Relaxed point defects in N15Ti11Mo5 (P3m1)

Each is one defect in a periodic cell, named by the atoms that it adds and removes. Nearby atoms may have rearranged, and its site needn't be the most stable one. Unless it was free, the lattice is the bulk crystal's, which may come from another functional.

One N vacancy (Mo45N134Ti99), relaxed in r2SCAN:
278
Lattice="-8.8582 0 0 4.4291 -7.6714 0 0 0 40.3966" pbc="T T T"
N -2.952 -5.114 0.107
N 0 -5.116 0.107
N 2.952 -5.114 0.107
N -7.38 -2.556 0.107
N -4.429 -2.555 0.112
N -1.478 -2.556 0.107
N -5.904 -0.001 0.112
N -2.954 -0.001 0.112
N 0 -0.001 0.107
Ti -4.429 -5.967 1.482
Ti -1.475 -5.966 1.48
Ti 1.475 -5.966 1.48
Ti -5.907 -3.409 1.48
Ti -2.951 -3.409 1.48
Ti 0 -3.41 1.471
Ti -7.382 -0.854 1.48
Ti -4.429 -0.852 1.485
Ti -1.476 -0.854 1.48
N -2.953 -6.819 2.632
N 0 -6.818 2.633
N 2.953 -6.819 2.632
N -4.429 -4.262 2.632
N -1.476 -4.262 2.631
N 1.476 -4.262 2.631
N -5.906 -1.705 2.633
N -2.952 -1.705 2.633
N 0 -1.705 2.631
Ti 4.429 -7.67 3.855
Ti -2.954 -5.115 3.855
Ti 0 -5.114 3.854
Ti 2.954 -5.115 3.855
Ti -4.429 -2.558 3.855
Ti -1.476 -2.557 3.854
Ti 1.476 -2.557 3.854
Ti -5.906 0 3.855
Ti -2.952 0 3.855
N -4.429 -5.967 5.113
N -1.476 -5.967 5.112
N 1.476 -5.967 5.112
N -5.906 -3.409 5.112
N -2.953 -3.409 5.112
N 0 -3.41 5.112
N -7.382 -0.853 5.112
N -4.429 -0.852 5.112
N -1.476 -0.853 5.112
Ti -2.952 -6.819 6.358
Ti 0 -6.819 6.358
Ti 2.952 -6.819 6.358
Ti -4.429 -4.262 6.358
Ti -1.476 -4.262 6.358
Ti 1.476 -4.262 6.358
Ti -5.905 -1.705 6.358
Ti -2.953 -1.705 6.358
Ti 0 -1.705 6.358
N -2.953 -5.114 7.578
N 0 -5.114 7.578
N 2.953 -5.114 7.578
N -4.429 -2.557 7.578
N -1.476 -2.557 7.578
N 1.476 -2.557 7.578
N -5.906 0 7.578
N -2.953 0 7.578
N 0 0 7.578
Ti -4.429 -5.967 8.805
Ti -1.476 -5.967 8.804
Ti 1.476 -5.967 8.804
Ti -5.905 -3.409 8.804
Ti -2.953 -3.409 8.804
Ti 0 -3.41 8.805
Ti -7.382 -0.852 8.804
Ti -4.429 -0.852 8.804
Ti -1.477 -0.852 8.804
N -2.953 -6.819 10.046
N 0 -6.819 10.045
N 2.953 -6.819 10.046
N -4.429 -4.262 10.046
N -1.476 -4.262 10.046
N 1.476 -4.262 10.046
N -5.905 -1.705 10.045
N -2.953 -1.705 10.045
N 0 -1.705 10.046
Ti -2.953 -5.114 11.284
Ti 0 -5.115 11.284
Ti 2.953 -5.114 11.284
Ti -4.429 -2.557 11.284
Ti -1.477 -2.557 11.284
Ti 1.477 -2.557 11.284
Ti -5.905 0 11.284
Ti -2.953 0 11.284
Ti 0 0 11.284
N -4.429 -5.967 12.512
N -1.476 -5.966 12.512
N 1.476 -5.966 12.512
N -5.906 -3.41 12.512
N -2.952 -3.41 12.512
N 0 -3.41 12.512
N -7.382 -0.853 12.512
N -4.429 -0.852 12.512
N -1.476 -0.853 12.512
Ti -2.952 -6.819 13.746
Ti 0 -6.819 13.745
Ti 2.952 -6.819 13.746
Ti -4.429 -4.261 13.746
Ti -1.476 -4.262 13.746
Ti 1.476 -4.262 13.746
Ti -5.905 -1.705 13.745
Ti -2.953 -1.705 13.745
Ti 0 -1.705 13.746
N -2.953 -5.114 14.979
N 0 -5.114 14.98
N 2.953 -5.114 14.979
N -4.429 -2.557 14.98
N -1.477 -2.557 14.98
N 1.477 -2.557 14.98
N -5.905 0 14.98
N -2.953 0 14.98
N 0 0 14.979
Ti -4.429 -5.967 16.207
Ti -1.477 -5.966 16.208
Ti 1.477 -5.966 16.208
Ti -5.906 -3.41 16.208
Ti -2.952 -3.41 16.208
Ti 0 -3.41 16.207
Ti -7.383 -0.852 16.208
Ti -4.429 -0.852 16.206
Ti -1.476 -0.852 16.208
N -2.953 -6.819 17.446
N 0 -6.82 17.446
N 2.953 -6.819 17.446
N -4.429 -4.262 17.446
N -1.476 -4.262 17.446
N 1.476 -4.262 17.446
N -5.905 -1.704 17.446
N -2.953 -1.704 17.446
N 0 -1.705 17.446
Ti -2.953 -5.115 18.687
Ti 0 -5.114 18.686
Ti 2.953 -5.115 18.687
Ti -4.429 -2.558 18.688
Ti -1.476 -2.557 18.686
Ti 1.476 -2.557 18.686
Ti -5.906 0 18.688
Ti -2.952 0 18.688
Ti 0 0.001 18.687
N -4.429 -5.967 19.916
N -1.476 -5.966 19.914
N 1.476 -5.966 19.914
N -5.906 -3.41 19.914
N -2.952 -3.41 19.914
N 0 -3.41 19.915
N -7.382 -0.853 19.914
N -4.429 -0.852 19.915
N -1.476 -0.853 19.914
Ti -2.951 -6.82 21.136
Ti 0 -6.819 21.133
Ti 2.951 -6.82 21.136
Ti -4.429 -4.26 21.136
Ti -1.478 -4.263 21.135
Ti 1.478 -4.263 21.135
Ti -5.906 -1.705 21.133
Ti -2.952 -1.705 21.133
Ti 0 -1.703 21.135
N 4.429 -7.67 22.381
N -2.954 -5.115 22.381
N 0 -5.115 22.379
N 2.954 -5.115 22.381
N -7.381 -2.557 22.379
N -4.429 -2.558 22.378
N -1.477 -2.557 22.379
N -5.906 0 22.378
N -2.952 0 22.378
Ti -4.429 -5.967 23.638
Ti -1.478 -5.967 23.637
Ti 1.478 -5.967 23.637
Ti -5.905 -3.411 23.637
Ti -2.954 -3.411 23.637
Ti 0 -3.41 23.63
Ti -7.382 -0.851 23.637
Ti -4.429 -0.852 23.622
Ti -1.476 -0.851 23.637
N -2.957 -6.817 24.865
N 0 -6.823 24.861
N 2.957 -6.817 24.865
N -4.429 -4.267 24.865
N -1.486 -4.268 24.857
N 1.486 -4.268 24.857
N -5.902 -1.703 24.861
N -2.956 -1.703 24.861
N 0 -1.693 24.857
Ti -4.429 -7.664 26.036
Ti -1.483 -7.667 26.014
Ti 1.483 -7.667 26.014
Ti -5.899 -5.118 26.036
Ti -2.959 -5.118 26.036
Ti 0 -5.11 26
Ti -4.429 -2.565 26.014
Ti -1.472 -2.559 26
Ti 1.472 -2.559 26
N 0 -3.41 27.343
N -1.456 -5.959 27.361
N 1.456 -5.959 27.361
N -5.922 -3.396 27.361
N -2.936 -3.396 27.361
N -7.378 -0.874 27.361
N -4.429 -0.852 27.368
N -1.48 -0.874 27.361
N -4.429 -5.967 27.48
Mo -1.474 -4.26 28.63
Mo 1.474 -4.26 28.63
Mo 0 -1.708 28.63
Mo -2.924 -6.836 28.726
Mo 0 -6.84 28.69
Mo 2.924 -6.836 28.726
Mo -4.429 -4.229 28.726
Mo -5.887 -1.694 28.69
Mo -2.971 -1.694 28.69
N 0 -3.41 29.917
N -1.465 -5.969 29.992
N 1.465 -5.969 29.992
N -5.909 -3.398 29.992
N -2.949 -3.398 29.992
N -7.374 -0.861 29.992
N -4.429 -0.852 29.967
N -1.484 -0.861 29.992
Mo -4.429 -7.576 31.26
Mo -5.823 -5.162 31.26
Mo -3.035 -5.162 31.26
Mo 0 -4.984 31.399
Mo -1.364 -2.622 31.399
Mo 1.364 -2.622 31.399
Mo -1.76 -7.508 31.5
Mo 1.76 -7.508 31.5
Mo -4.429 -2.885 31.5
Mo -2.871 -6.866 33.642
Mo 2.871 -6.866 33.642
Mo -4.429 -4.168 33.642
Mo -1.449 -4.246 33.62
Mo 1.449 -4.246 33.62
Mo 0 -1.736 33.62
Mo 0 -6.873 33.703
Mo -5.859 -1.678 33.703
Mo -3 -1.678 33.703
N -4.429 -5.967 35.042
N -1.491 -5.963 35.021
N 1.491 -5.963 35.021
N -5.902 -3.424 35.021
N -2.957 -3.424 35.021
N 0 -3.41 35.007
N -4.429 -0.852 35.049
N -7.393 -0.842 35.021
N -1.466 -0.842 35.021
Mo -3.007 -6.787 36.421
Mo 0 -6.771 36.432
Mo 3.007 -6.787 36.421
Mo -4.429 -4.325 36.421
Mo -1.511 -4.282 36.405
Mo 1.511 -4.282 36.405
Mo -5.947 -1.729 36.432
Mo -2.911 -1.729 36.432
Mo 0 -1.665 36.405
N -4.429 -2.552 37.849
N -5.901 -0.002 37.849
N -2.957 -0.002 37.849
N -4.429 -7.669 37.853
N -5.904 -5.115 37.853
N -2.954 -5.115 37.853
N 0 -5.123 37.851
N -7.374 -2.553 37.851
N -1.484 -2.553 37.851
Mo -2.947 -6.823 39.2
Mo 0 -6.831 39.205
Mo 2.947 -6.823 39.2
Mo -4.429 -4.255 39.2
Mo -1.482 -4.265 39.192
Mo 1.482 -4.265 39.192
Mo -5.895 -1.699 39.205
Mo -2.963 -1.699 39.205
Mo 0 -1.698 39.192
